Relaxed structures from a DFT study of interstitial H near the interface of amorphous HfO2 on amorphous InGaZnO4

They can include metastable forms and reference structures, such as a clean host or a free molecule. Learned potentials proposed many of the starting structures, and made any amorphous part.

A periodic cell (Ga20HHf40In20O160Zn20, charge -1), relaxed in r2SCAN:
261
Lattice="11 0 0 0 11 0 0 0 26.3517" pbc="T T T"
O 7.897 1.032 0.048
O 6.066 8.387 0.093
In 1.735 9.313 0.223
O 4.377 5.709 0.447
O 5.193 0.08 0.468
Ga 0.871 4.339 0.722
O 3.441 8.26 0.68
In 9.542 2.154 0.899
O 10.381 5.597 0.882
Zn 5.242 2.02 1.006
O 0.215 7.964 1.114
O 7.632 9.768 1.525
Zn 6.986 7.492 1.589
O 7.184 5.417 1.698
In 4.845 9.558 1.817
O 0.753 10.29 1.838
In 1.887 1.036 1.912
In 9.701 9.567 1.85
Zn 7.277 0.593 2.047
O 0.76 2.839 1.988
O 1.844 5.364 1.987
O 3.664 2.139 2.193
Ga 8.998 5.508 2.228
In 3.647 6.587 2.235
O 6.653 2.418 2.339
O 8.796 7.453 2.293
Ga 0.652 6.767 2.463
O 9.274 0.835 2.631
O 9.233 3.657 2.641
O 5.374 7.744 2.783
O 3.205 10.433 2.833
Zn 2.946 3.758 2.888
Zn 6.212 4.194 2.931
O 1.982 7.821 3.126
O 5.849 10.859 3.364
O 4.508 4.848 3.45
O 10.462 5.929 3.635
Ga 1.61 9.608 3.57
Zn 4.233 0.923 3.715
In 0.103 3.845 3.796
Zn 8.159 2.441 3.857
O 10.348 9.288 3.912
O 1.231 0.618 4.085
O 7.676 5.995 4.533
In 9.137 7.602 4.512
In 10.199 0.373 4.589
O 1.993 3.995 4.573
In 5.802 7.204 4.764
Ga 6.854 10.392 4.803
O 3.679 6.795 4.898
O 6.761 3.289 4.995
O 7.316 8.668 4.958
O 8.175 0.693 5.205
O 10.181 2.625 5.182
O 3.731 1.746 5.373
O 2.064 9.417 5.423
In 3.661 4.785 5.538
Ga 7.266 4.81 5.887
In 2.024 0.622 6.085
Zn 5.423 2.165 6.057
Ga 2.998 7.979 6.084
O 5.953 0.109 6.249
O 5.642 5.606 6.302
O 9.924 7.507 6.466
O 10.973 10.737 6.475
O 4.772 8.451 6.636
Zn 0.406 8.784 6.758
Ga 10.616 3.033 6.937
Ga 7.728 0.962 7.08
O 1.831 7.378 7.349
O 0.077 4.751 7.362
O 8.332 4.877 7.389
Ga 4.885 10.128 7.399
O 3.286 4.421 7.544
O 0.998 1.921 7.588
Ga 9.765 6.074 7.565
O 6.468 2.246 7.675
Zn 5.571 6.968 7.716
O 3.151 10.7 7.669
O 9.181 2.156 7.767
O 8.477 10.558 8.005
Zn 1.751 5.557 8.059
In 10.405 0.359 8.427
O 7.183 7.274 8.701
O 0.619 9.498 8.781
In 7.766 3.449 8.935
O 5.802 10.422 8.913
Zn 2.037 2.266 9.144
Ga 4.202 4.512 9.241
O 4.471 6.413 9.168
Ga 2.396 9.989 9.239
O 10.261 6.604 9.305
In 7.541 9.209 9.258
Zn 5.452 1.304 9.44
O 3.948 2.658 9.553
O 6.092 4.485 9.999
Ga 10.909 8.278 10
O 3.649 8.879 9.973
O 2.378 5.331 10.051
O 2.12 0.474 10.219
O 7.096 1.946 10.289
O 10.076 0.915 10.369
Ga 3.132 7.092 10.462
O 9.3 8.978 10.531
O 8.989 3.937 10.609
In 6.298 6.619 10.57
Ga 9.617 5.662 10.781
O 1.369 2.734 10.945
O 1.393 7.844 10.999
O 6.463 8.811 11.083
O 4.931 0.547 11.246
In 8.292 0.676 11.345
Ga 4.811 9.716 11.264
Zn 0.632 0.661 11.524
In 3.375 1.847 11.574
Ga 1.693 4.396 11.632
O 8.17 6.419 11.613
Zn 6.708 3.359 11.716
O 4.495 6.687 11.746
O 10.996 5.202 11.907
O 3.476 3.938 12.174
In 9.76 3.253 12.529
In 8.62 8.41 12.497
O 0.518 10.017 12.582
O 7.847 2.137 12.893
Ga 4.423 5.298 12.9
Ga 1.153 8.337 12.896
O 4.01 9.226 12.861
O 8.479 10.476 12.957
O 10.768 1.6 13.18
O 6.154 4.56 13.155
O 10.458 7.527 13.316
O 2.655 1.101 13.364
O 2.074 6.733 13.429
H 6.109 10.61 13.523
O 1.162 3.947 13.634
Zn 7.675 5.886 13.761
O 7.201 7.732 13.802
Zn 5.735 8.956 13.858
Zn 10.276 10.717 13.881
O 9.356 4.682 13.992
Hf 0.267 5.782 14.123
Zn 3.16 10.372 14.135
Hf 1.385 2.15 14.489
Hf 7.287 0.865 14.618
O 4.292 5.588 14.737
O 1.838 8.865 14.799
O 5.571 2.249 15.094
Hf 3.088 7.261 15.273
Hf 5.65 4.235 15.395
O 8.832 10.849 15.401
O 0.555 0.309 15.501
O 4.804 8.364 15.518
O 8.368 2.381 15.688
O 7.327 5.2 15.686
O 1.693 5.78 15.797
O 2.811 2.655 15.899
O 0.011 2.788 15.947
O 10.23 6.008 15.914
O 6.05 10.899 15.974
O 3.212 10.829 16.056
Hf 9.186 4.261 16.161
Hf 9.87 1.146 16.525
Hf 4.49 1.257 16.572
Hf 1.294 9.764 16.696
O 7.565 7.83 16.933
Hf 6.012 9.103 17.044
O 10.824 8.259 17.129
O 2.452 7.884 17.178
O 5.377 4.314 17.345
Hf 0.634 6.423 17.417
Hf 1.734 3.319 17.536
O 10.893 4.344 17.676
O 10.329 10.588 17.797
O 8.32 4.588 17.959
O 5.852 1.532 18.092
Hf 6.783 6.09 18.121
O 5.169 7.487 18.066
Hf 9.032 8.682 18.133
O 9.273 1.927 18.315
O 3.445 2.273 18.316
O 7.584 10.092 18.369
O 2.148 10.275 18.395
O 2.123 5.135 18.561
O 4.924 10.041 18.59
O 0.97 1.958 18.731
Hf 3.521 8.521 19.027
Hf 5.22 3.253 19.173
Hf 9.808 3.716 19.279
O 10.598 6.181 19.323
O 8.139 7.147 19.253
Hf 6.287 0.275 19.724
Hf 9.813 0.392 19.656
Hf 2.57 0.826 19.722
O 5.844 5.293 19.713
O 1.668 7.773 19.723
O 9.994 9.068 19.938
O 6.832 2.525 20.218
O 4.558 1.279 20.424
Hf 1.376 5.764 20.361
O 8.648 4.732 20.534
O 8.139 0.076 20.747
O 0.573 0.182 20.677
O 0.396 4.048 20.728
O 4.255 7.617 20.7
O 2.975 9.924 20.654
O 9.722 2.162 20.774
O 4.147 3.845 20.802
Hf 9.262 6.623 20.927
Hf 0.81 9.115 21.062
O 2.278 2.024 21.404
O 5.999 9.944 21.479
Hf 4.67 5.732 21.575
Hf 7.526 3.571 21.771
O 0.148 7.035 21.766
Hf 0.392 2.267 21.89
O 7.945 7.817 21.869
O 2.538 5.922 21.984
Hf 4.128 2.342 22.33
O 6.504 5.231 22.289
Hf 4.191 9.221 22.273
Hf 7.916 9.774 22.344
O 2.09 8.673 22.631
O 10.098 9.568 22.554
O 4.019 0.226 22.857
O 6.163 2.433 22.909
O 8.935 5.599 22.867
O 5.099 7.395 23.12
O 4.155 4.295 23.219
O 8.727 2.887 23.264
Hf 1.531 6.943 23.448
O 0.615 0.826 23.464
O 0.415 3.414 23.542
Hf 7.243 6.735 23.575
O 8.518 0.132 23.964
O 7.279 8.778 24.092
O 3.269 2.131 24.314
Hf 9.688 4.414 24.364
Hf 10.395 10.425 24.363
O 3.96 9.266 24.534
O 6.123 0.305 24.571
Hf 7.327 1.978 24.575
O 0.086 6.02 24.603
O 2.947 6.325 24.709
Hf 4.126 0.243 24.876
O 5.894 5.829 24.898
O 0.604 8.632 24.884
Hf 1.204 2.059 25.016
Hf 3.998 4.338 25.181
O 8.485 6.359 25.262
Hf 4.572 7.402 25.329
O 8.233 3.599 25.62
O 5.568 3.065 25.747
Hf 7.265 10.011 25.778
O 10.793 0.8 25.924
O 10.74 3.333 25.935
Hf 10.153 7.28 25.864
O 9.298 9.26 25.894
O 2.256 3.688 26.019
O 2.381 0.386 26.117
Zn 6.824 4.797 26.262
